Relaxed point defects in PrZn3P3 (P63/mmc)

Each is one defect in a periodic cell, named by the atoms that it adds and removes. Nearby atoms may have rearranged, and its site needn't be the most stable one. Unless it was free, the lattice is the bulk crystal's, which may come from another functional.

One interstitial P atom (P43Pr14Zn42, charge -1), loosely relaxed in r2SCAN:
99
Lattice="8.0626 6.9824 0 10.0782 -3.4912 0 4.0313 0 -20.1094" pbc="T T T"
Pr 12.104 0.052 -20.058
Pr 10.062 3.51 -20.058
Pr 18.132 3.5 -20.059
Pr 14.11 3.49 -20.029
Pr 8.154 -0.054 -19.865
Pr 12.016 6.94 -19.865
P 16.119 2.32 -18.264
P 10.146 -1.174 -18.172
P 14.109 -1.112 -18.248
P 8.059 2.347 -18.224
P 20.088 2.309 -18.178
P 12.075 2.359 -18.219
P 14.099 5.817 -18.175
Zn 12.115 -2.304 -17.391
Zn 6.035 1.228 -17.417
Zn 10.079 1.21 -17.391
Zn 14.091 1.221 -17.422
Zn 18.081 1.173 -17.402
Zn 16.127 4.64 -17.401
Zn 12.05 4.673 -17.384
Zn 10.293 -1.407 -15.132
Zn 14.329 -1.392 -15.076
Zn 8.282 2.092 -15.079
Zn 12.301 2.099 -15.085
Zn 16.331 2.088 -15.084
Zn 10.287 5.589 -15.087
Zn 14.324 5.589 -15.126
P 12.336 -2.563 -15.011
P 6.282 0.931 -15.034
P 10.314 0.919 -15.019
P 14.334 0.929 -15.034
P 8.293 4.418 -15.013
P 12.327 4.423 -15.012
P 16.359 4.411 -15.027
Zn 12.077 -2.247 -12.659
Zn 6.027 1.24 -12.673
Zn 10.057 1.243 -12.664
Zn 14.086 1.241 -12.673
Zn 8.04 4.724 -12.664
Zn 12.07 4.731 -12.661
Zn 16.106 4.721 -12.672
P 6.034 -1.101 -11.841
P 10.07 -1.104 -11.836
P 14.101 -1.098 -11.827
P 8.053 2.389 -11.833
P 12.075 2.388 -11.829
P 16.111 2.387 -11.829
P 10.066 5.879 -11.826
Pr 8.066 0.052 -10.066
Pr 14.094 3.553 -10.057
Pr 4.021 0.054 -10.042
Pr 12.084 0.052 -10.04
Pr 16.129 0.057 -10.046
Pr 18.136 3.548 -10.044
Pr 10.068 3.552 -10.04
P 12.088 -2.259 -8.262
P 6.068 1.217 -8.286
P 14.117 1.245 -8.268
P 10.071 1.252 -8.265
P 16.102 4.714 -8.291
P 8.063 4.724 -8.232
P 12.083 4.722 -8.228
Zn 10.041 -1.063 -7.503
Zn 14.157 -1.082 -7.505
Zn 6.04 -1.097 -7.411
Zn 8.055 2.4 -7.393
Zn 12.102 2.395 -7.392
Zn 16.138 2.392 -7.395
Zn 10.076 5.907 -7.357
P 9.811 -1.288 -5.19
P 3.896 2.21 -5.191
Zn 15.889 4.539 -5.151
Zn 5.904 1.05 -5.099
Zn 9.89 1.065 -5.088
Zn 13.945 1.066 -5.09
P 5.828 -1.282 -5.003
P 7.884 2.233 -4.995
P 11.904 2.2 -4.993
P 15.941 2.215 -4.997
Zn 7.898 4.576 -5.016
Zn 11.879 4.557 -5.024
Zn 11.899 -2.345 -4.894
P 9.881 5.766 -4.95
Zn 9.69 -0.796 -2.822
Zn 4.36 2.629 -2.827
P 12.048 -1.176 -2.658
Zn 6.023 -1.146 -2.587
Zn 12.131 2.339 -2.584
Zn 7.956 2.414 -2.563
Zn 16.213 2.484 -2.583
Zn 10.093 5.591 -2.557
P 8.092 -2.228 -1.755
P 5.971 1.183 -1.76
P 9.982 1.329 -1.758
P 14.224 1.293 -1.771
P 12.127 4.611 -1.724
P 8.012 4.671 -1.726
P 2.036 0.691 -1.373
Pr 12.104 -0.077 -0.056

One interstitial P atom (P43Pr14Zn42, charge +2, atomic moments summing to 0.6 μB), loosely relaxed in r2SCAN:
99
Lattice="8.0626 6.9824 0 10.0782 -3.4912 0 4.0313 0 -20.1094" pbc="T T T"
Pr 8.011 0 -20.055
Pr 12.05 0.019 -20.056
Pr 16.045 0.019 -20.069
Pr 10.039 3.493 -20.051
Pr 14.053 3.496 -20.073
Pr 18.079 3.515 -20.086
Pr 22.109 3.507 -20.068
P 10.007 -1.153 -18.303
P 14.046 -1.147 -18.302
P 7.981 2.347 -18.313
P 12.025 2.348 -18.293
P 16.063 2.342 -18.317
P 20.078 2.346 -18.31
P 14.031 5.838 -18.309
Zn 14.032 1.196 -17.454
Zn 18.053 1.184 -17.453
Zn 16.026 4.681 -17.457
Zn 12.002 -2.301 -17.449
Zn 5.954 1.195 -17.448
Zn 9.981 1.185 -17.449
Zn 12.002 4.691 -17.449
P 12.399 -2.371 -15.097
Zn 10.357 -1.206 -15.082
Zn 14.392 -1.207 -15.08
P 6.36 1.126 -15.098
P 10.388 1.12 -15.098
P 14.419 1.117 -15.102
Zn 8.353 2.292 -15.084
Zn 12.379 2.285 -15.082
Zn 16.407 2.282 -15.078
P 8.374 4.615 -15.096
P 12.411 4.612 -15.099
P 16.431 4.606 -15.105
Zn 10.37 5.774 -15.076
Zn 14.4 5.783 -15.084
Zn 11.974 -2.286 -12.735
Zn 5.94 1.214 -12.74
Zn 9.944 1.217 -12.741
Zn 13.986 1.215 -12.743
Zn 18.019 1.202 -12.737
Zn 11.982 4.709 -12.745
Zn 16.005 4.701 -12.747
P 5.953 -1.108 -11.893
P 9.956 -1.121 -11.9
P 14.014 -1.127 -11.895
P 7.958 2.364 -11.875
P 11.985 2.379 -11.913
P 16.018 2.363 -11.904
P 9.976 5.851 -11.898
Pr 11.977 0.051 -10.168
Pr 3.923 0.02 -10.127
Pr 7.983 0.043 -10.08
Pr 16.046 0.05 -10.12
Pr 9.994 3.522 -10.093
Pr 14.007 3.548 -10.137
Pr 18.041 3.521 -10.129
P 11.965 -2.303 -8.364
P 14.023 1.245 -8.366
P 9.999 1.194 -8.27
P 7.974 4.712 -8.288
P 11.996 4.698 -8.28
P 16.028 4.687 -8.284
P 5.93 1.209 -8.16
Zn 13.956 -1.092 -7.744
Zn 5.942 -1.227 -7.453
Zn 9.971 -1.147 -7.48
Zn 8.04 2.429 -7.454
Zn 12.021 2.377 -7.495
Zn 16.017 2.356 -7.46
Zn 9.985 5.895 -7.457
P 12.869 -0.456 -5.7
Zn 6.231 1.025 -5.596
P 10.156 -1.254 -5.053
P 16.224 2.192 -5.064
P 12.14 2.28 -5.067
P 10.184 5.702 -5.058
Zn 8.147 -2.471 -4.972
P 6.192 -1.244 -5.013
P 8.118 2.249 -5.02
Zn 8.171 4.565 -4.998
Zn 12.235 4.638 -5.029
Zn 10.105 1.112 -4.937
P 4.268 2.026 -4.688
Zn 1.977 0.943 -4.407
Zn 14.209 1.297 -4.404
Zn 5.981 -1.112 -2.628
Zn 9.951 -1.098 -2.608
Zn 7.95 2.326 -2.628
Zn 11.962 2.375 -2.618
Zn 16.166 2.396 -2.617
Zn 10.022 5.727 -2.6
Zn 4.022 2.307 -2.38
P 14.052 1.19 -1.866
P 7.999 -2.3 -1.799
P 1.937 1.17 -1.836
P 10.006 1.194 -1.804
P 8.006 4.66 -1.787
P 12.043 4.672 -1.8
P 6.011 1.16 -1.712

One interstitial Pr atom (P42Pr15Zn42, charge +3), loosely relaxed in r2SCAN:
99
Lattice="8.0626 6.9824 0 10.0782 -3.4912 0 4.0313 0 -20.1094" pbc="T T T"
P 14.163 -1.194 -18.359
P 10.026 -1.112 -18.426
P 12.168 2.216 -18.428
P 16.181 2.333 -18.379
P 8.205 2.402 -18.422
P 20.243 2.351 -18.375
P 14.125 5.829 -18.373
Zn 11.878 -2.141 -17.581
Zn 6.368 1.346 -17.584
Zn 12.159 4.342 -17.6
Zn 14.204 1.136 -17.536
Zn 10.138 1.179 -17.541
Zn 18.223 1.238 -17.525
Zn 16.113 4.659 -17.534
Pr 4.087 -0.001 -16.381
P 12.088 -2.275 -15.065
P 6.191 1.189 -15.07
P 10.137 1.165 -15.138
P 14.19 1.173 -15.137
P 18.184 1.17 -15.131
P 12.164 4.572 -15.062
P 16.201 4.627 -15.138
Zn 12.163 2.22 -14.881
Zn 16.181 2.317 -14.934
Zn 10.054 -1.126 -14.84
Zn 8.191 2.372 -14.846
Zn 14.183 -1.052 -14.52
Zn 14.274 5.734 -14.521
Zn 10.039 5.753 -14.52
Zn 10.132 1.182 -12.703
Zn 14.17 1.261 -12.699
Zn 8.037 4.646 -12.694
Zn 16.229 4.623 -12.697
Zn 12.11 -2.299 -12.605
Zn 6.125 1.2 -12.601
Zn 12.147 4.632 -12.603
P 6.101 -1.158 -11.912
P 10.121 -1.148 -11.876
P 14.155 -1.142 -11.921
P 8.117 2.339 -11.873
P 12.138 2.329 -11.871
P 16.169 2.339 -11.855
P 10.119 5.823 -11.918
Pr 4.071 0.007 -10.019
Pr 8.117 0.011 -10.028
Pr 12.135 0.014 -10.025
Pr 6.097 3.507 -10.02
Pr 10.124 3.5 -10.027
Pr 14.15 3.491 -10.02
Pr 18.185 3.504 -10.025
P 12.159 -2.32 -8.288
P 6.104 1.166 -8.289
P 10.135 1.175 -8.282
P 14.167 1.167 -8.278
P 8.125 4.668 -8.283
P 12.151 4.667 -8.285
P 16.185 4.669 -8.285
Zn 6.125 -1.159 -7.422
Zn 10.166 -1.157 -7.426
Zn 14.192 -1.168 -7.42
Zn 8.139 2.339 -7.424
Zn 12.167 2.332 -7.417
Zn 16.205 2.34 -7.427
Zn 10.16 5.827 -7.421
P 5.678 -1.207 -5.087
P 9.71 -1.206 -5.095
P 13.734 -1.206 -5.089
P 7.687 2.284 -5.092
P 11.716 2.284 -5.082
P 15.749 2.284 -5.095
P 9.708 5.77 -5.088
Zn 11.744 -2.375 -5.026
Zn 5.695 1.122 -5.031
Zn 9.724 1.123 -5.037
Zn 13.754 1.126 -5.037
Zn 7.709 4.613 -5.033
Zn 11.748 4.611 -5.036
Zn 15.781 4.615 -5.029
Zn 6.118 -1.174 -2.737
Zn 10.17 -1.156 -2.747
Zn 4.114 2.336 -2.74
Zn 8.153 2.312 -2.743
Zn 12.175 2.332 -2.731
Zn 16.199 2.318 -2.747
Zn 10.167 5.825 -2.739
P 8.119 -2.333 -1.913
P 2.085 1.184 -1.906
P 6.111 1.163 -1.896
P 10.147 1.159 -1.889
P 14.175 1.169 -1.885
P 8.139 4.649 -1.915
P 12.155 4.66 -1.886
Pr 0.059 0.009 -0.218
Pr 4.062 0.019 -0.137
Pr 8.118 -0.016 -0.15
Pr 12.148 0.021 -0.098
Pr 6.121 3.498 -0.141
Pr 10.145 3.472 -0.107
Pr 14.137 3.493 -0.094

One interstitial Zn atom (P42Pr14Zn43, charge +2), loosely relaxed in r2SCAN:
99
Lattice="8.0626 6.9824 0 10.0782 -3.4912 0 4.0313 0 -20.1094" pbc="T T T"
P 14.139 -1.154 -18.338
P 10.1 -1.147 -18.297
P 12.138 2.338 -18.311
P 20.201 2.35 -18.339
P 8.1 2.373 -18.295
P 16.157 2.352 -18.349
P 14.126 5.854 -18.325
Zn 6.09 1.216 -17.554
Zn 12.12 4.662 -17.551
Zn 12.124 -2.305 -17.55
Zn 10.114 1.196 -17.534
Zn 14.191 1.151 -17.502
Zn 18.183 1.269 -17.495
Zn 16.079 4.659 -17.485
Zn 4.174 -0.011 -15.772
Zn 10.214 -1.162 -15.468
Zn 8.215 2.277 -15.445
Zn 12.183 2.293 -15.403
P 12.265 -2.365 -15.086
P 6.136 1.149 -15.075
P 10.218 1.139 -15.086
P 18.24 1.088 -15.099
P 14.225 1.228 -15.098
P 16.337 4.619 -15.099
P 12.254 4.669 -15.083
Zn 16.26 2.3 -15.022
Zn 14.209 -1.025 -14.587
Zn 10.105 5.701 -14.587
Zn 14.366 5.728 -14.587
Zn 10.106 1.193 -12.704
Zn 14.117 1.279 -12.677
Zn 8.019 4.616 -12.682
Zn 16.251 4.657 -12.673
Zn 12.092 -2.293 -12.637
Zn 6.109 1.204 -12.623
Zn 12.127 4.637 -12.631
P 6.094 -1.157 -11.904
P 14.137 -1.133 -11.901
P 8.093 2.328 -11.85
P 10.1 5.824 -11.909
P 10.125 -1.132 -11.849
P 12.115 2.349 -11.844
P 16.155 2.348 -11.844
Pr 4.058 0.017 -10.029
Pr 8.11 0.014 -10.023
Pr 12.125 0.021 -10.026
Pr 6.083 3.508 -10.018
Pr 10.103 3.496 -10.025
Pr 14.144 3.49 -10.019
Pr 18.174 3.51 -10.022
P 12.142 -2.32 -8.266
P 6.087 1.169 -8.263
P 10.118 1.179 -8.254
P 8.109 4.674 -8.252
P 12.136 4.672 -8.266
P 16.171 4.67 -8.254
P 14.154 1.172 -8.247
Zn 6.104 -1.154 -7.402
Zn 10.144 -1.153 -7.402
Zn 14.166 -1.163 -7.4
Zn 8.115 2.339 -7.403
Zn 12.151 2.34 -7.404
Zn 16.182 2.34 -7.397
Zn 10.141 5.831 -7.399
Zn 11.76 -2.406 -5.014
P 5.7 -1.248 -5.043
P 9.727 -1.245 -5.047
Zn 5.712 1.085 -5.023
Zn 9.744 1.092 -5.025
Zn 13.771 1.086 -5.022
P 3.679 2.242 -5.043
P 7.707 2.241 -5.045
P 11.739 2.246 -5.045
P 15.771 2.239 -5.041
Zn 7.728 4.574 -5.02
Zn 11.766 4.58 -5.018
Zn 15.796 4.573 -5.021
P 9.728 5.732 -5.041
Zn 6.108 -1.141 -2.681
Zn 10.142 -1.142 -2.686
Zn 4.091 2.35 -2.682
Zn 8.116 2.342 -2.68
Zn 12.156 2.349 -2.682
Zn 16.186 2.344 -2.682
Zn 10.144 5.837 -2.68
P 8.107 -2.303 -1.837
P 2.07 1.191 -1.83
P 6.089 1.183 -1.818
P 10.123 1.186 -1.832
P 14.157 1.182 -1.832
P 8.112 4.669 -1.839
P 12.143 4.677 -1.826
Pr 0.037 0.014 -0.087
Pr 8.109 0.018 -0.052
Pr 12.13 0.031 -0.05
Pr 6.079 3.524 -0.052
Pr 4.052 0.021 -0.044
Pr 10.119 3.511 -0.049
Pr 14.143 3.495 -0.046

P in place of one Pr atom (P43Pr13Zn42, charge -2), relaxed in r2SCAN:
98
Lattice="8.0626 6.9824 0 10.0782 -3.4912 0 4.0313 0 -20.1094" pbc="T T T"
Pr 7.937 -0.071 -20.094
Pr 16.016 -0.112 -20.107
Pr 14.06 3.483 -20.041
P 10.056 -1.251 -18.318
P 14.058 -1.2 -18.273
P 7.985 2.233 -18.29
P 12.037 2.263 -18.305
P 16.107 2.264 -18.315
P 20.291 2.218 -18.169
P 14.119 5.727 -18.208
Zn 12.098 -2.326 -17.474
Zn 5.924 1.072 -17.511
Zn 10.039 1.08 -17.487
Zn 14.058 1.073 -17.478
Zn 18.043 1.055 -17.513
Zn 16.108 4.596 -17.46
Zn 12.184 4.535 -17.39
Zn 6.369 -1.133 -15.359
Zn 14.4 -1.128 -15.349
Zn 10.39 -1.156 -15.155
Zn 8.344 2.345 -15.216
Zn 12.392 2.351 -15.19
Zn 16.419 2.358 -15.214
Zn 10.416 5.83 -15.223
P 12.42 -2.305 -15.059
P 6.347 1.199 -15.076
P 10.391 1.191 -15.089
P 14.424 1.199 -15.064
P 18.47 1.2 -15.134
P 12.447 4.684 -14.992
P 16.452 4.685 -15.041
Zn 12.077 -2.349 -12.69
Zn 6.002 1.15 -12.722
Zn 10.051 1.15 -12.712
Zn 14.086 1.14 -12.705
Zn 8.056 4.644 -12.73
Zn 12.083 4.632 -12.659
Zn 16.1 4.644 -12.693
P 8.048 2.318 -11.865
P 16.119 2.307 -11.855
P 6.037 -1.173 -11.828
P 10.069 -1.178 -11.843
P 14.09 -1.181 -11.835
P 12.078 2.299 -11.838
P 10.065 5.799 -11.847
Pr 8.055 -0.01 -10.059
Pr 16.111 -0.008 -10.065
Pr 10.072 3.477 -10.054
Pr 14.098 3.478 -10.059
Pr 18.13 3.48 -10.053
Pr 4.022 -0.019 -10.05
Pr 12.078 -0.015 -10.041
P 12.082 -2.356 -8.26
P 14.09 1.145 -8.27
P 6.043 1.159 -8.265
P 12.077 4.631 -8.261
P 16.116 4.643 -8.274
P 10.055 1.151 -8.24
P 8.052 4.638 -8.247
Zn 6.03 -1.187 -7.44
Zn 10.078 -1.205 -7.389
Zn 14.088 -1.206 -7.42
Zn 8.042 2.31 -7.382
Zn 12.074 2.295 -7.404
Zn 16.096 2.307 -7.44
Zn 10.074 5.795 -7.38
P 14.004 -0.957 -5.063
P 5.931 -0.941 -5.085
P 16.013 2.551 -5.077
P 9.978 -0.962 -5.027
Zn 14.012 1.365 -4.957
P 11.984 2.537 -5.019
P 7.962 2.553 -4.954
Zn 7.958 4.884 -5.004
P 9.973 6.025 -4.983
Zn 5.946 1.378 -4.885
Zn 9.982 1.357 -4.9
Zn 11.999 4.864 -4.892
Zn 7.954 -2.101 -4.821
Zn 12.002 -2.12 -4.71
Zn 5.923 -1.176 -2.664
Zn 15.982 2.28 -2.682
Zn 10.01 -1.281 -2.583
Zn 3.922 2.247 -2.634
Zn 7.967 2.2 -2.569
Zn 12.016 2.255 -2.608
Zn 9.998 5.79 -2.537
P 7.913 -2.297 -1.957
P 1.962 1.112 -1.828
P 5.948 1.118 -1.798
P 10.012 1.122 -1.778
P 14.008 1.087 -1.836
P 12.029 4.584 -1.777
P 7.944 4.723 -1.664
P 17.115 2.699 -0.077
Pr 8.029 -0.121 -0.014
Pr 5.93 3.407 -0.002
Pr 14.224 3.37 -0.042

P in place of one Zn atom (P43Pr14Zn41, charge +3), loosely relaxed in r2SCAN:
98
Lattice="8.0626 6.9824 0 10.0782 -3.4912 0 4.0313 0 -20.1094" pbc="T T T"
P 10.107 -1.156 -18.337
P 8.144 2.341 -18.34
P 12.139 2.348 -18.348
P 16.19 2.348 -18.349
P 20.204 2.312 -18.348
P 14.159 5.806 -18.332
P 14.162 -1.165 -17.866
Zn 11.954 -2.435 -17.547
Zn 6.295 1.077 -17.538
Zn 10.155 1.175 -17.509
Zn 18.189 1.178 -17.509
Zn 14.171 1.376 -17.538
Zn 12.137 4.666 -17.506
Zn 16.17 4.661 -17.513
P 14.142 -1.194 -15.629
P 12.291 -2.286 -15.11
P 14.122 1.012 -15.116
P 5.95 1.237 -15.103
P 9.981 1.153 -15.112
P 18.227 1.273 -15.114
P 12.207 4.524 -15.111
P 16.176 4.644 -15.102
Zn 10.115 -1.148 -14.88
Zn 12.027 2.195 -14.87
Zn 8.047 2.452 -14.917
Zn 14.128 5.767 -14.884
Zn 16.167 2.301 -14.796
Zn 10.248 5.734 -14.802
Zn 14.164 1.14 -12.651
Zn 10.137 1.181 -12.666
Zn 8.126 4.662 -12.657
Zn 12.173 4.674 -12.66
Zn 16.189 4.683 -12.654
Zn 12.179 -2.278 -12.645
Zn 6.086 1.201 -12.643
P 10.149 -1.152 -11.885
P 14.17 -1.157 -11.879
P 6.109 -1.14 -11.882
P 8.114 2.336 -11.886
P 12.162 2.33 -11.895
P 16.173 2.33 -11.905
P 10.143 5.845 -11.909
Pr 4.09 0.012 -10.012
Pr 8.12 0.008 -10.023
Pr 12.158 0.012 -10.009
Pr 6.097 3.505 -10.01
Pr 10.136 3.501 -10.033
Pr 14.168 3.496 -10.025
Pr 18.19 3.505 -10.028
P 12.155 -2.319 -8.257
P 6.122 1.171 -8.251
P 10.141 1.177 -8.265
P 8.136 4.67 -8.257
P 12.159 4.654 -8.259
P 16.19 4.662 -8.26
P 14.181 1.172 -8.242
Zn 6.126 -1.16 -7.398
Zn 10.155 -1.157 -7.398
Zn 14.195 -1.165 -7.391
Zn 8.153 2.338 -7.392
Zn 12.177 2.325 -7.393
Zn 16.206 2.334 -7.388
Zn 10.166 5.826 -7.396
Zn 11.762 -2.356 -5.072
Zn 5.723 1.134 -5.067
Zn 9.748 1.135 -5.085
Zn 15.798 4.626 -5.08
P 5.702 -1.194 -5.041
P 9.726 -1.194 -5.042
Zn 13.772 1.137 -5.035
P 3.681 2.294 -5.029
P 7.713 2.3 -5.03
P 11.734 2.3 -5.038
P 15.769 2.295 -5.023
Zn 7.73 4.63 -5.042
Zn 11.767 4.632 -5.028
P 9.727 5.788 -5.038
Zn 6.134 -1.162 -2.685
Zn 10.156 -1.16 -2.678
Zn 4.103 2.326 -2.675
Zn 8.155 2.311 -2.678
Zn 12.163 2.331 -2.684
Zn 16.207 2.353 -2.671
Zn 10.151 5.842 -2.68
P 8.148 -2.303 -1.792
P 10.145 1.147 -1.789
P 2.06 1.191 -1.795
P 6.126 1.163 -1.817
P 14.157 1.159 -1.828
P 8.123 4.678 -1.824
P 12.152 4.666 -1.847
Pr 4.072 0 -0.06
Pr 6.101 3.501 -0.05
Pr 10.133 3.51 -0.062
Pr 14.159 3.5 -0.068
Pr 8.056 0.037 -0.041
Pr 12.21 0.038 -0.048
Pr 8.117 6.929 -0.043

P in place of one Zn atom (P43Pr14Zn41, charge +1), loosely relaxed in r2SCAN:
98
Lattice="8.0626 6.9824 0 10.0782 -3.4912 0 4.0313 0 -20.1094" pbc="T T T"
Pr 12.196 -0.016 -20.056
Pr 16.137 -0.018 -20.074
Pr 4.085 0.051 -20.048
P 10.11 -1.169 -18.266
P 8.137 2.329 -18.274
P 16.162 2.343 -18.302
P 20.166 2.322 -18.292
P 12.127 2.374 -18.306
P 14.18 5.798 -18.29
P 14.137 -1.175 -18.111
Zn 6.213 1.076 -17.551
Zn 12.013 -2.396 -17.547
Zn 10.156 1.19 -17.492
Zn 18.155 1.175 -17.498
Zn 14.127 1.321 -17.535
Zn 16.158 4.633 -17.492
Zn 12.127 4.691 -17.499
P 14.175 -1.185 -15.64
Zn 10.176 -1.147 -15.431
Zn 8.077 2.422 -15.411
Zn 10.252 5.785 -15.277
Zn 14.196 5.789 -15.268
Zn 12.064 2.243 -15.212
Zn 16.185 2.303 -15.23
P 12.316 -2.264 -15.059
P 14.144 1.034 -15.078
P 5.983 1.241 -15.067
P 10.027 1.159 -15.061
P 18.254 1.245 -15.064
P 12.235 4.581 -15.075
P 16.242 4.652 -15.062
Zn 10.114 1.165 -12.653
Zn 8.1 4.654 -12.651
Zn 12.131 4.676 -12.654
Zn 16.18 4.676 -12.652
Zn 12.144 -2.303 -12.62
Zn 6.086 1.186 -12.62
Zn 14.148 1.154 -12.622
P 6.089 -1.151 -11.854
P 12.138 2.326 -11.855
P 16.16 2.33 -11.852
P 10.13 -1.156 -11.839
P 14.151 -1.164 -11.84
P 8.1 2.331 -11.842
P 10.121 5.832 -11.849
Pr 4.076 0.009 -10.015
Pr 8.102 0.003 -10.02
Pr 12.14 0.004 -10.01
Pr 6.082 3.494 -10.012
Pr 10.118 3.492 -10.036
Pr 14.152 3.492 -10.031
Pr 18.175 3.496 -10.026
P 12.139 -2.328 -8.23
P 6.099 1.162 -8.227
P 10.128 1.168 -8.229
P 14.162 1.166 -8.224
P 8.116 4.654 -8.236
P 12.14 4.654 -8.237
P 16.17 4.654 -8.229
Zn 6.103 -1.168 -7.384
Zn 10.133 -1.174 -7.381
Zn 14.174 -1.171 -7.383
Zn 8.123 2.321 -7.382
Zn 12.161 2.328 -7.386
Zn 16.188 2.321 -7.381
Zn 10.136 5.811 -7.39
Zn 7.773 -2.336 -4.976
Zn 11.8 -2.333 -5.022
P 5.739 -1.174 -5.011
P 9.767 -1.175 -4.994
Zn 5.765 1.156 -4.967
Zn 9.797 1.154 -5.02
Zn 13.827 1.152 -4.978
P 3.723 2.31 -5.004
P 7.761 2.314 -5.004
P 11.79 2.313 -5.007
P 15.821 2.313 -5.008
P 9.773 5.808 -5.017
Zn 7.78 4.646 -4.915
Zn 11.807 4.647 -4.947
Zn 6.125 -1.171 -2.641
Zn 10.133 -1.174 -2.611
Zn 4.09 2.314 -2.632
Zn 8.132 2.315 -2.636
Zn 12.155 2.307 -2.636
Zn 16.174 2.336 -2.63
Zn 10.137 5.839 -2.647
P 8.108 -2.329 -1.769
P 14.144 1.147 -1.778
P 2.064 1.165 -1.764
P 6.113 1.154 -1.785
P 10.131 1.168 -1.763
P 8.108 4.678 -1.813
P 12.14 4.658 -1.819
Pr 4.088 0.003 -0.054
Pr 10.112 3.523 -0.057
Pr 6.101 3.5 -0.049
Pr 14.144 3.479 -0.046

Pr in place of one P atom (P41Pr15Zn42, charge +2), loosely relaxed in r2SCAN:
98
Lattice="8.0626 6.9824 0 10.0782 -3.4912 0 4.0313 0 -20.1094" pbc="T T T"
Pr 12.058 -0.058 -20.089
Pr 16.071 -0.068 -20.098
Pr 8.002 -0.034 -20.065
Pr 10.024 3.443 -20.088
Pr 14.044 3.442 -20.098
Pr 12.04 6.925 -20.066
P 10.028 -1.232 -18.33
P 14.059 -1.205 -18.312
P 8.003 2.284 -18.309
P 12.04 2.277 -18.327
P 16.084 2.282 -18.35
P 20.088 2.279 -18.318
P 14.061 5.761 -18.304
Zn 12.031 -2.358 -17.458
Zn 5.98 1.128 -17.451
Zn 10.016 1.116 -17.463
Zn 14.058 1.13 -17.464
Zn 18.075 1.128 -17.455
Zn 12.032 4.617 -17.463
Zn 16.075 4.602 -17.462
P 12.331 -2.631 -15.095
Zn 10.293 -1.464 -15.069
Zn 14.326 -1.464 -15.073
P 6.284 0.861 -15.086
P 10.314 0.862 -15.093
P 14.339 0.859 -15.098
Zn 8.274 2.03 -15.082
Zn 12.304 2.033 -15.084
Zn 16.331 2.024 -15.077
P 16.364 4.346 -15.096
P 8.294 4.352 -15.093
P 12.331 4.356 -15.098
Zn 10.289 5.519 -15.069
Zn 14.329 5.519 -15.076
Zn 12.069 -2.366 -12.72
Zn 6.034 1.129 -12.713
Zn 10.065 1.138 -12.713
Zn 14.084 1.136 -12.722
Zn 8.025 4.615 -12.719
Zn 12.07 4.613 -12.722
Zn 16.106 4.601 -12.721
P 6.044 -1.233 -11.876
P 10.073 -1.21 -11.871
P 14.098 -1.203 -11.87
P 8.052 2.289 -11.851
P 16.108 2.272 -11.851
P 10.057 5.758 -11.874
P 12.091 2.281 -11.843
Pr 8.064 -0.062 -10.101
Pr 12.091 -0.073 -10.066
Pr 4.03 -0.048 -10.111
Pr 6.029 3.426 -10.074
Pr 10.086 3.441 -10.066
Pr 14.118 3.444 -10.075
Pr 18.149 3.44 -10.076
P 12.102 -2.4 -8.283
P 6.045 1.095 -8.33
P 10.053 1.099 -8.235
P 8.078 4.599 -8.169
P 12.128 4.6 -8.239
P 16.15 4.618 -8.234
P 14.108 1.048 -8.086
Zn 6.074 -1.183 -7.484
Zn 16.125 2.302 -7.455
Zn 10.122 -1.254 -7.389
Zn 4.033 2.095 -7.356
Zn 8.023 2.203 -7.422
Zn 12.039 2.272 -7.448
Zn 10.16 5.775 -7.423
Zn 8.017 4.845 -5.464
Zn 13.93 3.847 -5.359
Zn 5.284 1.37 -5.194
P 6.233 -0.853 -5.027
P 10.507 -0.774 -5.032
Pr 14.1 0.701 -5.02
Zn 9.658 1.421 -4.992
P 7.524 2.575 -5.038
P 11.878 2.626 -5.038
P 16.078 2.805 -5.036
P 9.958 6.168 -5.037
Zn 8.451 -1.845 -4.882
Zn 12.646 -2.075 -4.773
Zn 11.774 4.914 -4.379
Zn 3.99 2.1 -2.701
Zn 7.955 2.283 -2.66
Zn 16.102 2.28 -2.652
Zn 6.059 -1.176 -2.602
Zn 10.085 -1.221 -2.638
Zn 12.034 2.217 -2.63
Zn 9.885 5.8 -2.606
P 14.073 1.039 -1.967
P 10.006 1.127 -1.855
P 12.053 4.616 -1.894
P 8.044 -2.374 -1.848
P 1.968 1.099 -1.755
P 5.991 1.102 -1.768
P 7.989 4.598 -1.807
Pr 14.097 3.433 -0.01
